Relaxed surfaces of GeAs2O7 (P21/c)

Miller indices refer to the conventional cell with roughly a = 8.4 Å, b = 4.9 Å, c = 13.7 Å, beta = 113.7°. A slab's termination, or an adsorbate's site, needn't be the most stable one. Unless it was free, the lattice is the bulk crystal's, which may come from another functional.

A (100) slab (16 As, 8 Ge and 56 O atoms), relaxed in r2SCAN+rVV10:
80
Lattice="4.9321 0 0 0 13.7384 0 0 0 28.6636" pbc="T T F"
O 2.396 4.755 7.429
O 0.07 11.624 7.429
O 1.628 2.105 8.002
O 0.838 8.974 8.002
O 4.907 6.493 8.19
O 2.491 13.363 8.19
As 1.419 3.785 8.446
O 4.678 3.904 8.436
As 1.047 10.654 8.446
O 2.72 10.773 8.436
Ge 3.539 5.372 8.869
Ge 3.859 12.241 8.869
O 4.826 0.153 9.003
As 1.482 0.686 9.029
O 2.572 7.022 9.003
As 0.984 7.555 9.029
O 2.276 4.249 9.834
O 0.19 11.118 9.834
O 1.901 1.327 10.528
O 4.386 5.54 10.518
O 0.565 8.196 10.528
O 3.012 12.409 10.518
O 2.042 6.365 11.767
O 0.424 13.234 11.767
O 4.694 2.188 11.947
O 2.704 9.057 11.947
As 3.652 5.952 11.964
As 3.747 12.821 11.964
Ge 1.265 1.097 12.294
Ge 1.201 7.966 12.294
O 2.855 0.232 12.782
O 2.08 2.685 12.833
O 4.543 7.101 12.782
O 0.386 9.554 12.833
As 3.716 2.91 13.113
O 3.852 4.64 13.054
As 3.683 9.779 13.113
O 3.546 11.509 13.054
O 0.639 0.666 14.003
O 1.827 7.535 14.003
O 4.293 2.737 14.661
O 3.105 9.606 14.661
As 1.216 0.493 15.551
O 1.386 5.632 15.61
As 1.25 7.362 15.551
O 1.08 12.501 15.61
O 2.852 0.718 15.83
O 4.546 7.587 15.83
O 2.077 3.171 15.882
O 0.389 10.04 15.882
Ge 3.667 2.306 16.369
Ge 3.731 9.175 16.369
O 0.238 1.215 16.716
As 1.186 4.32 16.7
O 2.228 8.084 16.716
As 1.281 11.189 16.7
O 4.508 3.907 16.897
O 2.89 10.776 16.897
O 3.031 2.076 18.136
O 1.92 4.732 18.145
O 4.367 8.945 18.136
O 0.546 11.601 18.145
O 4.742 6.023 18.83
O 2.656 12.893 18.83
As 3.45 2.717 19.635
As 3.948 9.586 19.635
O 0.106 3.25 19.66
O 2.36 10.119 19.66
Ge 1.073 4.9 19.794
Ge 1.393 11.769 19.794
O 2.212 6.368 20.228
As 3.885 6.487 20.217
O 0.254 13.237 20.228
As 3.513 13.357 20.217
O 2.441 3.779 20.474
O 0.025 10.648 20.474
O 3.305 1.298 20.662
O 4.094 8.167 20.662
O 4.862 5.517 21.235
O 2.536 12.386 21.235

A (001) slab (8 As, 4 Ge and 28 O atoms), relaxed in r2SCAN+rVV10:
40
Lattice="4.9321 0 0 0 8.4491 0 0 0 26.276" pbc="T T F"
O 1.053 7.236 6.727
As 1.134 7.577 8.281
O 1.933 0.631 8.688
O 4.741 2.357 8.711
O 2.226 3.397 8.898
O 4.276 5.112 9.053
O 4.552 7.748 9.138
O 2.005 6.492 9.302
As 3.821 3.549 9.479
Ge 1.329 1.966 9.626
Ge 3.629 6.528 10.074
O 3.002 2.15 10.774
O 0.358 3.551 10.856
O 0.599 1.021 11.12
O 2.774 5.068 11.218
O 0.131 6.266 11.446
O 3.121 7.857 11.363
As 3.906 0.867 11.513
As 1.124 4.946 11.527
O 3.649 1.393 13.129
O 1.183 4.289 13.146
As 3.59 0.736 14.748
As 1.44 4.815 14.763
O 2.597 7.865 14.83
O 0.655 6.274 14.913
O 0.308 0.615 15.058
O 3.065 4.662 15.156
O 2.824 2.131 15.42
O 0.536 3.533 15.502
Ge 1.163 7.603 16.202
Ge 3.795 3.717 16.65
As 1.355 2.134 16.797
O 4.471 7.64 16.974
O 2.086 6.384 17.138
O 1.81 0.571 17.223
O 4.692 2.286 17.377
O 2.275 3.325 17.565
O 4.4 5.051 17.588
As 3.601 6.555 17.995
O 3.519 6.896 19.549

A (100) slab (24 As, 12 Ge and 84 O atoms), relaxed in r2SCAN+rVV10 with the first 44 atoms held:
120
Lattice="4.9321 0 0 0 13.7384 0 0 0 36.3971" pbc="T T F"
O 0.604 0.582 13.98
O 1.862 7.451 13.98
O 4.328 2.821 14.684
O 3.07 9.69 14.684
As 1.228 0.477 15.521
As 1.238 7.346 15.521
O 2.867 0.77 15.699
O 1.345 5.628 15.696
O 4.531 7.639 15.699
O 1.121 12.497 15.696
O 2.098 3.216 16.029
O 0.369 10.086 16.029
Ge 3.694 2.314 16.361
Ge 3.704 9.184 16.361
O 0.264 1.218 16.677
O 2.202 8.087 16.677
As 1.186 4.353 16.845
As 1.281 11.222 16.845
O 4.504 3.911 16.98
O 2.894 10.78 16.98
O 3.116 1.9 18.104
O 4.282 8.769 18.104
O 1.816 4.906 18.293
O 0.65 11.775 18.293
O 0.428 2.895 19.417
O 2.038 9.764 19.417
As 3.747 2.453 19.552
As 3.652 9.322 19.552
O 4.668 5.587 19.72
O 2.73 12.457 19.72
Ge 1.238 4.491 20.036
Ge 1.228 11.36 20.036
O 2.835 3.589 20.368
O 4.564 10.458 20.368
O 3.587 1.178 20.701
O 2.065 6.036 20.698
O 3.811 8.047 20.701
O 0.401 12.905 20.698
As 3.704 6.329 20.876
As 3.694 13.198 20.876
O 0.604 3.985 21.714
O 1.862 10.854 21.714
O 4.328 6.224 22.417
O 3.07 13.093 22.417
O 2.395 4.78 7.407
O 0.071 11.649 7.407
O 1.63 2.129 7.994
O 0.836 8.998 7.994
O 4.912 6.521 8.18
O 2.487 13.39 8.18
As 1.417 3.81 8.425
O 4.677 3.929 8.401
As 1.049 10.679 8.425
O 2.721 10.798 8.401
Ge 3.54 5.396 8.845
Ge 3.859 12.266 8.845
O 4.822 0.179 8.982
As 1.48 0.712 9.024
O 2.576 7.049 8.982
As 0.986 7.581 9.024
O 2.274 4.274 9.812
O 0.192 11.143 9.812
O 1.893 1.353 10.527
O 4.394 5.544 10.493
O 0.573 8.222 10.527
O 3.004 12.413 10.493
O 2.049 6.378 11.712
O 0.417 13.247 11.712
As 3.651 5.95 11.934
As 3.747 12.819 11.934
O 4.695 2.193 11.968
O 2.704 9.062 11.968
Ge 1.26 1.083 12.294
Ge 1.206 7.952 12.294
O 2.847 0.213 12.761
O 4.551 7.082 12.761
O 2.079 2.647 12.906
O 0.387 9.516 12.906
O 3.809 4.641 13.028
O 3.59 11.51 13.028
As 3.718 2.914 13.135
As 3.68 9.783 13.135
As 1.214 3.892 23.263
As 1.252 10.761 23.263
O 1.124 2.165 23.369
O 1.343 9.034 23.369
O 2.853 4.159 23.491
O 4.545 11.028 23.491
O 2.085 6.592 23.636
O 0.381 13.462 23.636
Ge 3.672 5.723 24.103
Ge 3.726 12.592 24.103
O 0.238 4.612 24.429
O 2.229 11.482 24.429
As 1.281 0.856 24.463
As 1.185 7.725 24.463
O 2.883 0.428 24.685
O 4.515 7.297 24.685
O 0.538 1.262 25.904
O 3.039 5.452 25.87
O 1.928 8.131 25.904
O 4.359 12.322 25.87
O 2.658 2.532 26.585
O 4.74 9.401 26.585
As 3.452 6.094 27.373
O 0.11 6.626 27.415
As 3.946 12.963 27.373
O 2.356 13.495 27.415
Ge 1.393 1.409 27.552
Ge 1.073 8.278 27.552
O 0.255 2.877 27.996
As 3.515 2.995 27.972
O 2.211 9.746 27.996
As 3.884 9.865 27.972
O 0.021 0.285 28.217
O 2.445 7.154 28.217
O 3.302 4.677 28.403
O 4.096 11.546 28.403
O 2.537 2.026 28.99
O 4.861 8.895 28.99
